Relaxed point defects in Ge2GaTe (P-3m1)

Each is one defect in a periodic cell, named by the atoms that it adds and removes. Nearby atoms may have rearranged, and its site needn't be the most stable one. Unless it was free, the lattice is the bulk crystal's, which may come from another functional.

Ga in place of one Ge atom (Ga33Ge63Te32, charge -1), relaxed in r2SCAN+rVV10:
128
Lattice="0 0 14.9689 16.137 0 0 8.0685 13.9751 0" pbc="T T T"
Ga 16.132 0.002 1.225
Ge 6.039 3.486 1.231
Ge 10.085 3.491 1.234
Ge 14.132 3.5 1.237
Ge 18.129 3.5 1.238
Ge 8.062 6.988 1.233
Ge 12.101 6.988 1.235
Ge 16.133 6.988 1.236
Ge 20.165 6.989 1.235
Ge 10.091 10.491 1.237
Ge 14.113 10.482 1.235
Ge 18.152 10.482 1.235
Ge 22.176 10.495 1.241
Ge 12.086 13.956 1.24
Ge 16.133 13.971 1.237
Ge 20.176 13.961 1.242
Ge 4.015 2.319 2.024
Ge 8.063 2.326 2.032
Ge 12.107 2.324 2.027
Ge 16.129 2.303 2.013
Ge 6.045 5.815 2.032
Ge 10.08 5.82 2.034
Ge 14.112 5.82 2.034
Ge 18.153 5.82 2.035
Ge 8.064 9.318 2.025
Ge 12.094 9.31 2.033
Ge 16.132 9.316 2.036
Ge 20.171 9.312 2.033
Ge 10.052 12.816 2.015
Ge 14.114 12.811 2.032
Ge 18.152 12.811 2.032
Ge 22.207 12.82 2.019
Ga 16.128 2.339 4.43
Ga 10.096 12.784 4.432
Ga 22.16 12.785 4.436
Ga 4.019 2.31 4.453
Ga 8.062 2.312 4.46
Ga 12.103 2.312 4.456
Ga 6.043 5.81 4.46
Ga 10.081 5.811 4.461
Ga 14.12 5.81 4.464
Ga 18.14 5.812 4.465
Ga 8.061 9.311 4.453
Ga 12.097 9.308 4.463
Ga 16.131 9.307 4.465
Ga 20.163 9.31 4.463
Ga 14.107 12.79 4.462
Ga 18.156 12.794 4.462
Te 1.999 1.15 5.712
Te 6.042 1.153 5.729
Te 10.081 1.155 5.733
Te 14.118 1.151 5.717
Te 4.026 4.646 5.728
Te 8.062 4.646 5.732
Te 12.097 4.646 5.731
Te 6.045 8.142 5.73
Te 10.076 8.143 5.73
Te 14.113 8.144 5.735
Te 18.148 8.146 5.736
Te 8.061 11.642 5.716
Te 16.133 11.64 5.734
Te 16.129 4.656 5.752
Te 12.101 11.628 5.752
Te 20.156 11.628 5.755
Te 4.045 2.344 9.216
Te 8.067 2.334 9.243
Te 12.091 2.343 9.218
Te 16.138 2.341 9.233
Te 6.051 5.83 9.239
Te 10.085 5.827 9.24
Te 8.068 9.315 9.224
Te 12.104 9.321 9.248
Te 10.089 12.818 9.236
Te 14.124 12.817 9.245
Te 22.185 12.817 9.238
Te 14.118 5.832 9.256
Te 18.155 5.831 9.254
Te 16.139 9.323 9.257
Te 20.172 9.322 9.254
Te 18.154 12.816 9.253
Ga 2.03 1.185 10.499
Ga 6.045 1.177 10.513
Ga 10.089 1.179 10.516
Ga 14.108 1.184 10.498
Ga 4.038 4.662 10.515
Ga 8.067 4.668 10.514
Ga 12.098 4.661 10.517
Ga 16.136 4.662 10.523
Ga 6.058 8.16 10.516
Ga 10.079 8.159 10.512
Ga 14.118 8.163 10.531
Ga 18.156 8.161 10.532
Ga 8.069 11.646 10.503
Ga 12.1 11.658 10.516
Ga 16.136 11.657 10.529
Ga 20.175 11.657 10.526
Ge 2.003 1.161 12.92
Ge 6.044 1.163 12.942
Ge 10.09 1.167 12.943
Ge 14.132 1.159 12.92
Ge 4.029 4.66 12.943
Ge 8.067 4.661 12.941
Ge 12.105 4.659 12.944
Ge 16.135 4.655 12.949
Ge 6.053 8.159 12.943
Ge 10.084 8.157 12.939
Ge 8.069 11.662 12.924
Ge 12.097 11.653 12.943
Ge 14.12 8.156 12.956
Ge 18.154 8.155 12.957
Ge 16.137 11.65 12.955
Ge 20.178 11.653 12.953
Ge 8.067 0.005 13.75
Ge 2.016 3.484 13.749
Ge 6.048 3.492 13.745
Ge 10.084 3.494 13.748
Ge 14.116 3.482 13.748
Ge 4.037 6.988 13.75
Ge 8.068 6.987 13.747
Ge 12.098 6.987 13.749
Ge 10.077 10.483 13.748
Ge -0.001 0 13.761
Ge 4.021 0.006 13.75
Ge 12.11 0.007 13.753
Ge 16.136 6.984 13.753
Ge 6.061 10.485 13.752
Ge 14.114 10.486 13.75
Ge 18.158 10.484 13.751
